Relaxed crystal structures

Er2Mn2O7 (Fd-3m), relaxed in r2SCAN+U:
{"group": "Fd-3m", "origin": 2, "cell": {"a": 9.844}, "sites": [["Er", "16d", 0.5, 0.5, 0.5], ["Mn", "16c", 0, 0, 0], ["O", "48f", 0.3299, 0.125, 0.125], ["O", "8b", 0.375, 0.375, 0.375]]}

Er7Mn8O24 (Pm), relaxed in r2SCAN+U:
{"group": "Pm", "cell": {"a": 7.524, "b": 7.383, "c": 7.709, "beta": 93.94}, "sites": [["Er", "1a", 0, 0, 0], ["Er", "1a", 0.0216, 0, 0.5156], ["Er", "1a", 0.4959, 0, 0.4988], ["Er", "1a", 0.5186, 0, 0.0174], ["Er", "1b", 0.4423, 0.5, 0.5895], ["Er", "1b", 0.9277, 0.5, 0.5639], ["Er", "1b", 0.943, 0.5, 0.0889], ["Mn", "2c", 0.226, 0.2545, 0.2869], ["Mn", "2c", 0.2273, 0.2562, 0.8049], ["Mn", "2c", 0.716, 0.2533, 0.2914], ["Mn", "2c", 0.7203, 0.2513, 0.7924], ["O", "1a", 0.1512, 0, 0.2586], ["O", "1a", 0.2596, 0, 0.8644], ["O", "1a", 0.6546, 0, 0.7553], ["O", "1a", 0.7572, 0, 0.3621], ["O", "1b", 0.1847, 0.5, 0.7235], ["O", "1b", 0.2788, 0.5, 0.3392], ["O", "1b", 0.7015, 0.5, 0.2391], ["O", "1b", 0.8006, 0.5, 0.8265], ["O", "2c", 0.1431, 0.2857, 0.0529], ["O", "2c", 0.2762, 0.1975, 0.5312], ["O", "2c", 0.467, 0.1837, 0.2484], ["O", "2c", 0.4776, 0.2959, 0.8311], ["O", "2c", 0.6703, 0.3055, 0.5515], ["O", "2c", 0.7699, 0.1938, 0.0341], ["O", "2c", 0.9716, 0.1961, 0.7375], ["O", "2c", 0.9749, 0.2976, 0.3502]]}

ErMnO3 (R3), relaxed in r2SCAN+U:
{"group": "R3", "cell": {"a": 5.403, "c": 13.654}, "sites": [["Er", "3a", 0, 0, 0.285], ["Er", "3a", 0, 0, 0.7875], ["Mn", "3a", 0, 0, 0.0093], ["Mn", "3a", 0, 0, 0.5044], ["O", "9b", 0.0752, 0.3621, 0.0814], ["O", "9b", 0.6622, 0.9343, 0.5773]]}

ErMn7O12 (Im-3), relaxed in r2SCAN+U:
{"group": "Im-3", "cell": {"a": 7.42}, "sites": [["Er", "2a", 0, 0, 0], ["Mn", "6b", 0, 0.5, 0.5], ["Mn", "8c", 0.25, 0.25, 0.25], ["O", "24g", 0, 0.173, 0.3036]]}

Er8Mn7O24 (P-1), relaxed in r2SCAN+U:
{"group": "P-1", "cell": {"a": 7.567, "b": 7.376, "c": 7.701, "alpha": 90.58, "beta": 94.86, "gamma": 89.78}, "sites": [["Er", "2i", 0.2605, 0.2298, 0.1857], ["Er", "2i", 0.7897, 0.2459, 0.7148], ["Er", "2i", 0.2991, 0.2478, 0.7216], ["Er", "2i", 0.8093, 0.2269, 0.2078], ["Mn", "1b", 0, 0, 0.5], ["Mn", "1c", 0, 0.5, 0], ["Mn", "1d", 0.5, 0, 0], ["Mn", "1e", 0.5, 0.5, 0], ["Mn", "1f", 0.5, 0, 0.5], ["Mn", "1g", 0, 0.5, 0.5], ["Mn", "1h", 0.5, 0.5, 0.5], ["O", "2i", 0.9348, 0.2614, 0.9647], ["O", "2i", 0.4181, 0.2521, 0.4563], ["O", "2i", 0.5359, 0.2558, 0.0742], ["O", "2i", 0.0358, 0.2505, 0.5729], ["O", "2i", 0.436, 0.9467, 0.2594], ["O", "2i", 0.0586, 0.0496, 0.2764], ["O", "2i", 0.2657, 0.0513, 0.9339], ["O", "2i", 0.2481, 0.9513, 0.5644], ["O", "2i", 0.4464, 0.5657, 0.2603], ["O", "2i", 0.0589, 0.4432, 0.2417], ["O", "2i", 0.2444, 0.44, 0.9458], ["O", "2i", 0.2495, 0.5594, 0.5608]]}

Er8Mn7O24 (P-1), relaxed in r2SCAN+U:
{"group": "P-1", "cell": {"a": 7.581, "b": 7.682, "c": 8.964, "alpha": 113.21, "beta": 111.98, "gamma": 94.68}, "sites": [["Er", "2i", 0.0925, 0.1693, 0.7566], ["Er", "2i", 0.0985, 0.6738, 0.7525], ["Er", "2i", 0.4034, 0.8017, 0.2257], ["Er", "2i", 0.4306, 0.3575, 0.2327], ["Mn", "1a", 0, 0, 0], ["Mn", "1c", 0, 0.5, 0], ["Mn", "1d", 0.5, 0, 0], ["Mn", "2i", 0.2483, 0.2392, 0.4884], ["Mn", "2i", 0.2553, 0.7522, 0.4984], ["O", "2i", 0.0402, 0.8382, 0.5616], ["O", "2i", 0.05, 0.5878, 0.2506], ["O", "2i", 0.0892, 0.7631, 0.0473], ["O", "2i", 0.1671, 0.2056, 0.2474], ["O", "2i", 0.2175, 0.0347, 0.9438], ["O", "2i", 0.2213, 0.5366, 0.5541], ["O", "2i", 0.2511, 0.4621, 0.0466], ["O", "2i", 0.271, 0.9543, 0.4277], ["O", "2i", 0.3288, 0.3029, 0.7269], ["O", "2i", 0.4117, 0.742, 0.9482], ["O", "2i", 0.4494, 0.9088, 0.7411], ["O", "2i", 0.4602, 0.6646, 0.4367]]}

Er6Mn5O18 (P21/c), relaxed in r2SCAN+U:
{"group": "P2_1/n", "cell": {"a": 15.39, "b": 5.643, "c": 7.314, "beta": 90.68}, "sites": [["Er", "4e", 0.1471, 0.071, 0.2325], ["Er", "4e", 0.4946, 0.0975, 0.2742], ["Er", "4e", 0.8361, 0.0872, 0.2445], ["Mn", "2d", 0, 0, 0.5], ["Mn", "4e", 0.3266, -0.0068, 0.498], ["Mn", "4e", 0.3324, -0.0116, 0.0046], ["O", "4e", 0.9685, 0.9714, 0.2576], ["O", "4e", 0.2895, 0.9434, 0.2509], ["O", "4e", 0.6328, 0.9773, 0.2478], ["O", "4e", 0.0711, 0.3301, 0.0477], ["O", "4e", 0.4006, 0.3095, 0.056], ["O", "4e", 0.7267, 0.3362, 0.0584], ["O", "4e", 0.8836, 0.2273, 0.9513], ["O", "4e", 0.2295, 0.1791, 0.9475], ["O", "4e", 0.5629, 0.1959, 0.936]]}

Mn2O3 (Pa-3), relaxed in r2SCAN+U:
{"group": "Pa-3", "cell": {"a": 9.463}, "sites": [["Mn", "4a", 0, 0, 0], ["Mn", "4b", 0.5, 0.5, 0.5], ["Mn", "24d", 0.2848, 0.0002, 0.2494], ["O", "24d", 0.1321, 0.1497, 0.9093], ["O", "24d", 0.6262, 0.6406, 0.4211]]}
